Relaxed surfaces of Tl3AsS3 (P213)

Miller indices refer to the conventional cell with roughly a = 9.1 Å. A slab's termination, or an adsorbate's site, needn't be the most stable one. Unless it was free, the lattice is the bulk crystal's, which may come from another functional.

A (100) slab (8 As, 24 S and 24 Tl atoms), relaxed in r2SCAN+rVV10:
56
Lattice="9.0939 0 0 0 9.0939 0 0 0 33.4496" pbc="T T F"
Tl 8.854 6.05 7.697
Tl 5.205 5.323 8.38
S 2.275 4.941 8.473
S 4.934 2.537 9.074
As 7.056 1.977 9.42
S 1.032 7.916 9.729
Tl 1.533 2.467 9.783
S 7.993 3.995 9.95
As 1.918 5.98 10.448
Tl 7.19 7.338 10.458
S 4.063 6.508 11.026
Tl 3.915 0.442 11.286
S 6.946 0.993 11.499
Tl 5.144 3.846 11.95
Tl 0.576 0.22 12.491
S 2.249 3.426 12.772
Tl 8.37 3.758 12.958
S 8.208 6.765 13.108
Tl 2.78 6.254 13.839
As 6.247 7.335 14.104
S 3.675 0.633 14.401
S 5.424 5.33 14.727
As 2.758 2.645 14.853
Tl 6.384 1.845 14.964
S 0.728 2.125 15.705
Tl 0.796 8.228 15.804
S 6.927 8.201 16.09
Tl 8.686 4.919 16.269
Tl 4.139 8.722 17.181
S 2.38 5.44 17.36
Tl 5.343 5.413 17.645
S 5.275 2.422 17.745
Tl 1.837 2.702 18.486
As 7.305 1.902 18.597
S 0.877 8.311 18.723
S 8.222 3.914 19.048
As 1.7 6.306 19.345
Tl 7.327 7.387 19.61
S 3.662 6.876 20.341
Tl 3.823 0.789 20.491
S 6.796 1.121 20.677
Tl 5.123 4.327 20.958
Tl 0.597 0.701 21.499
S 2.399 3.554 21.951
Tl 8.462 4.105 22.164
S 8.61 7.133 22.423
Tl 2.643 6.302 22.992
As 6.465 7.661 23.001
S 3.446 0.552 23.5
Tl 6.08 2.08 23.666
S 5.579 5.725 23.721
As 2.509 2.57 24.03
S 0.387 2.01 24.376
S 6.822 8.7 24.977
Tl 0.658 8.318 25.069
Tl 4.307 7.591 25.753

A (100) slab (8 As, 24 S and 24 Tl atoms), relaxed in r2SCAN+rVV10 with the first 28 atoms held:
56
Lattice="9.0939 0 0 0 9.0939 0 0 0 31.7261" pbc="T T F"
Tl 0.431 0.431 11.747
S 2.232 3.593 12.027
Tl 8.331 3.785 12.079
S 8.383 6.779 12.27
Tl 2.739 6.355 13.124
As 6.342 7.299 13.111
S 3.593 0.711 13.549
S 5.501 5.258 13.631
Tl 6.355 1.808 14.055
As 2.752 2.752 14.068
S 0.711 2.232 14.909
Tl 0.762 8.331 15.101
S 6.862 8.14 15.152
Tl 8.663 4.978 15.432
Tl 4.116 8.663 16.294
Tl 5.309 5.309 16.626
S 2.315 5.501 16.574
S 5.258 2.315 16.817
As 7.299 1.795 17.658
Tl 1.808 2.739 17.671
S 0.954 8.383 18.095
S 8.14 3.836 18.178
As 1.795 6.342 18.615
Tl 7.286 7.286 18.602
S 3.836 6.862 19.456
Tl 3.785 0.762 19.648
S 6.779 0.954 19.699
Tl 4.978 4.116 19.979
Tl 5.463 4.975 7.401
Tl 3.654 8.112 7.445
S 2.347 5.307 7.62
S 5.01 2.25 7.958
As 7.111 1.803 8.596
Tl 1.569 2.778 8.806
S 1.128 8.265 9.012
S 7.904 3.882 9.067
Tl 7.383 7.268 9.459
As 1.918 6.224 9.609
S 4.058 6.791 10.254
Tl 3.792 0.708 10.578
S 6.786 0.88 10.667
Tl 5.049 3.982 10.92
Tl 0.503 0.565 20.806
S 2.239 3.667 21.059
Tl 8.339 3.839 21.148
S 8.604 6.85 21.472
As 6.464 7.417 22.117
Tl 2.836 6.373 22.267
S 3.357 0.665 22.659
S 5.675 5.376 22.714
Tl 6.116 1.769 22.921
As 2.564 2.744 23.131
S 0.463 2.297 23.768
S 6.894 8.334 24.106
Tl 8.201 5.529 24.281
Tl 0.916 8.666 24.325

A (110) slab (8 As, 24 S and 24 Tl atoms), relaxed in r2SCAN+rVV10:
56
Lattice="9.0939 0 0 0 12.8608 0 0 0 28.1215" pbc="T T F"
S 2.688 1.03 7.515
Tl 0.735 3.254 8.181
S 3.228 4.98 8.405
Tl 4.891 9.792 8.627
Tl 4.763 2.371 8.865
Tl 8.527 8.43 9.037
S 2.347 8.366 9.074
As 1.911 12.541 9.077
Tl 6.016 5.816 9.385
Tl 7.348 12.815 9.87
As 2.544 6.33 10.058
S 0.339 5.758 10.226
S 3.788 11.991 10.281
S 0.911 1.228 10.438
S 5.613 8.391 11.207
S 8.526 10.409 11.346
S 5.194 4.156 11.601
As 7.228 3.179 11.803
Tl 2.765 9.579 11.761
As 6.444 10.258 12.239
Tl 3.712 1.196 12.404
Tl 1.66 3.874 12.413
S 6.684 1.095 12.537
Tl 8.621 7.044 12.738
Tl 0.368 12.8 13.057
Tl 5.318 6.403 13.532
S 8.05 4.181 13.66
S 2.314 6.479 13.778
S 6.861 9.597 14.344
S 3.503 11.895 14.462
Tl 0.771 9.673 14.59
Tl 4.915 3.275 15.065
Tl 4.074 9.032 15.383
S 2.137 2.12 15.585
Tl 8.259 2.019 15.718
Tl 6.207 12.202 15.709
As 1.897 5.818 15.883
As 2.681 0.036 16.319
Tl 7.312 6.497 16.36
S 0.647 11.92 16.521
S 3.979 5.667 16.776
S 1.066 7.685 16.914
S 5.458 1.987 17.684
S 8.335 4.085 17.84
S 4.886 10.318 17.895
As 7.091 9.746 18.064
Tl 2.801 3.261 18.252
Tl 1.469 10.26 18.737
As 6.458 3.535 19.044
S 6.894 7.71 19.048
Tl 3.98 7.646 19.084
Tl 0.216 0.844 19.257
Tl 0.344 6.284 19.494
S 7.775 11.096 19.716
Tl 5.282 12.822 19.94
S 7.235 2.186 20.606

A (111) slab (8 As, 24 S and 24 Tl atoms), relaxed in r2SCAN+rVV10 with the first 24 atoms held:
56
Lattice="12.8608 0 0 6.4304 11.1378 0 0 0 23.8261" pbc="T T F"
As 6.43 3.713 9.848
Tl 10.255 5.217 10.083
Tl 16.076 6.272 10.083
Tl 12.251 10.786 10.083
S 13.765 4.433 10.707
S 9.818 8.138 10.707
S 15 9.704 10.707
Tl 0 0 11.078
Tl 8.987 1.476 11.376
Tl 3.215 2.616 11.376
Tl 7.088 7.045 11.376
Tl 11.783 3.09 12.517
Tl 12.861 7.425 12.45
Tl 17.154 8.659 12.517
Tl 9.646 10.527 12.517
S 6.258 1.21 12.629
S 8.684 4.815 12.629
S 4.349 5.113 12.629
As 15.399 5.178 13.993
As 9.646 6.35 13.993
As 13.538 10.747 13.993
S 10.823 0.066 14.105
S 1.076 1.732 14.105
S 7.392 9.34 14.105
Tl 4.288 1.211 7.184
Tl 9.668 3.108 7.184
Tl 5.336 6.819 7.184
Tl 0 0 7.38
S 12.176 4.916 7.507
S 15.377 8.087 7.507
S 11.03 9.273 7.507
As 13.312 3.432 8.671
As 9.178 9.031 8.671
As 16.093 9.812 8.671
S 7.339 1.898 8.856
S 4.405 3.832 8.856
S 7.547 5.407 8.856
Tl 12.861 7.425 8.956
S 2.342 0.107 9.231
S 11.597 1.975 9.231
S 5.352 9.056 9.231
Tl 6.43 3.713 14.243
S 11.712 5.421 14.449
S 15.171 7.432 14.449
S 11.699 9.423 14.449
As 0 0 15.085
Tl 4.113 1.413 15.217
Tl 9.58 2.855 15.217
Tl 5.598 6.869 15.217
S 7.39 0.673 15.932
S 3.318 4.401 15.932
S 8.583 6.063 15.932
Tl 13.4 3.488 16.343
Tl 12.861 7.425 16.284
Tl 9.181 8.927 16.343
Tl 16.001 9.861 16.343

A (221) slab (16 As, 48 S and 48 Tl atoms), relaxed in r2SCAN+rVV10 with the first 56 atoms held:
112
Lattice="12.8608 0 0 6.4304 19.2912 0 0 0 28.8524" pbc="T T F"
Tl 12.861 3.435 11.399
S 7.506 9.124 11.51
Tl 9.646 17.806 11.674
As 13.538 7.051 11.979
S 4.392 7.521 11.963
Tl 15.418 16.709 11.984
S 15 13.727 12.132
Tl 6.43 15.207 12.099
S 4.349 1.258 12.2
S 8.684 0.971 12.282
S 7.392 5.727 12.47
Tl 16.076 10.255 12.466
S 9.818 12.22 12.558
Tl 18.213 18.572 12.643
S 11.727 5.9 12.714
Tl 10.255 9.239 12.753
As 6.43 7.728 12.937
As 9.646 2.82 13.176
S 2.311 3.938 13.269
S 12.689 16.794 13.263
As 2.538 1.692 13.495
Tl 7.088 11.35 13.5
S 13.765 8.655 13.567
Tl 9.646 15.011 13.65
S 11.684 2.047 13.803
Tl 6.43 0.359 14.168
Tl 17.154 13.214 14.158
Tl 5.821 3.881 14.269
Tl 12.861 12.008 14.43
S 7.506 17.698 14.541
Tl 3.215 7.088 14.705
Tl 8.987 5.992 15.015
As 13.538 15.625 15.011
S 17.253 16.095 14.994
Tl 12.861 4.49 15.131
S 8.57 3.009 15.164
S 4.349 9.832 15.232
S 8.684 9.545 15.313
S 7.392 14.301 15.502
Tl 16.076 18.829 15.497
S 3.387 1.503 15.59
Tl 11.783 7.855 15.674
S 11.727 14.473 15.745
Tl 10.255 17.813 15.785
As 6.43 16.302 15.968
As 9.646 11.394 16.207
S 6.258 6.077 16.294
S 15.172 12.511 16.3
Tl 0.658 0.633 16.531
As 15.399 10.266 16.526
S 13.765 17.229 16.598
Tl 3.215 4.293 16.681
S 11.684 10.621 16.835
Tl 10.724 2.496 17.19
Tl 6.43 8.933 17.199
Tl 5.821 12.455 17.3
Tl 15.901 17.352 7.661
S 11.66 0.173 7.855
Tl 10.889 15.313 8.062
Tl 6.447 14.284 8.529
S 7.619 0.376 8.628
As 6.644 18.123 8.89
S 10.808 18.277 9.027
S 11.039 12.395 9.187
Tl 3.137 1.557 9.433
Tl 5.368 10.151 9.42
Tl 10.115 1.76 9.531
S 15.39 11.299 9.499
S 13.619 16.288 9.492
S 18.035 16.634 9.823
As 12.841 18.333 10.013
As 16.083 13.294 10.142
S 12.56 8.093 10.284
S 8.797 14.79 10.292
Tl 9.986 6.552 10.431
As 9.172 12.51 10.351
Tl 6.867 2.464 10.564
S 0.89 0.106 10.667
S 5.35 12.729 10.868
Tl 12.875 10.959 11.046
Tl 4.284 4.786 11.134
Tl 12.199 14.428 11.376
Tl 6.457 1.256 17.378
S 14.008 6.976 17.614
Tl 9.23 14.506 17.743
Tl 16.129 15.783 17.73
As 7.106 4.859 18.018
S 10.838 5.47 18.072
Tl 12.937 13.04 18.065
S 8.586 11.594 18.169
S 17.288 18.569 18.283
Tl 9.555 8.33 18.425
S 8.833 18.011 18.371
S 13.767 3.572 18.564
S 16.191 10.063 18.618
S 5.263 3.674 18.742
Tl 4.054 7.086 18.779
Tl 11.758 16.61 18.809
As 12.882 5.603 19.022
As 3.268 0.674 19.125
S 8.693 2.01 19.233
Tl 13.421 9.313 19.234
S 7.381 6.369 19.619
S 11.747 19.278 19.829
As 15.876 19.24 19.936
Tl 6.538 17.92 20.466
Tl 9.606 4.622 20.589
Tl 2.914 3.867 20.714
S 2.207 0.986 21.084
Tl 6.445 2.339 21.124
Tl 12.623 2.679 21.294
S 10.88 0.504 21.52

A (210) slab (12 As, 36 S and 36 Tl atoms), relaxed in r2SCAN+rVV10 with the first 38 atoms held:
84
Lattice="9.0939 0 0 0 20.3347 0 0 0 27.3998" pbc="T T F"
S 5.501 0.281 11.304
S 3.836 3.922 11.276
Tl 7.286 4.876 11.274
S 3.593 10.522 11.267
Tl 4.116 7.556 11.474
Tl 8.663 18.879 11.859
S 0.954 5.819 12.029
Tl 2.739 1.225 12.059
S 8.383 2.178 12.056
S 8.14 15.913 12.066
Tl 6.355 10.56 12.475
Tl 5.309 17.96 12.689
S 2.315 18.092 12.838
As 6.342 1.659 12.897
Tl 4.978 14.427 13.122
S 0.711 9.986 13.236
S 2.232 13.172 13.164
As 2.752 10.97 13.325
Tl 8.331 13.211 13.359
Tl 3.785 5.09 14.041
As 7.299 7.331 14.074
S 6.779 5.129 14.236
S 5.258 8.316 14.163
Tl 0.431 3.874 14.278
As 1.795 16.642 14.503
S 6.862 0.209 14.562
Tl 0.762 0.341 14.71
Tl 1.808 7.741 14.925
S 3.593 2.388 15.334
S 3.836 16.123 15.343
Tl 7.286 17.076 15.341
S 5.501 12.482 15.371
Tl 4.116 19.757 15.541
Tl 8.663 10.745 15.926
S 8.14 7.779 16.133
Tl 2.739 13.426 16.126
S 8.383 14.379 16.123
S 0.954 18.02 16.096
Tl 6.95 12.62 7.204
Tl 4.796 7.512 7.478
S 3.903 19.038 7.481
Tl 2.984 16.375 7.706
S 4.993 10.563 7.995
S 8.44 10.356 8.087
S 2.491 6.211 8.899
Tl 6.383 18.703 8.851
Tl 4.863 2.361 9.078
S 0.941 18.171 9.14
S 2.194 1.161 9.2
Tl 8.439 1.1 9.289
As 6.666 10.034 9.407
As 2.851 19.344 9.44
Tl 3.913 12.872 9.58
S 6.586 7.794 9.737
As 7.23 15.42 10.02
S 5.164 16.372 10.102
S 6.757 13.236 10.246
As 1.877 4.622 10.311
Tl 0.697 8.22 10.286
Tl 0.576 11.788 10.439
Tl 1.809 15.815 10.972
Tl 6.356 2.486 16.428
Tl 5.123 6.514 16.961
Tl 5.244 10.081 17.114
As 6.424 13.679 17.088
S 2.21 5.065 17.154
S 0.617 1.929 17.298
As 2.684 2.882 17.38
S 2.039 10.507 17.662
Tl 8.46 5.429 17.82
As 2.119 8.267 17.993
As 7.398 19.291 17.96
Tl 3.892 17.201 18.111
S 6.741 17.14 18.2
S 5.488 0.131 18.259
Tl 0.316 15.94 18.321
S 7.038 12.091 18.501
Tl 1.836 19.933 18.548
S 3.893 7.945 19.313
S 0.446 7.738 19.405
Tl 7.531 1.926 19.694
Tl 0.249 10.79 19.922
S 8.45 19.597 19.919
Tl 2.403 5.681 20.196
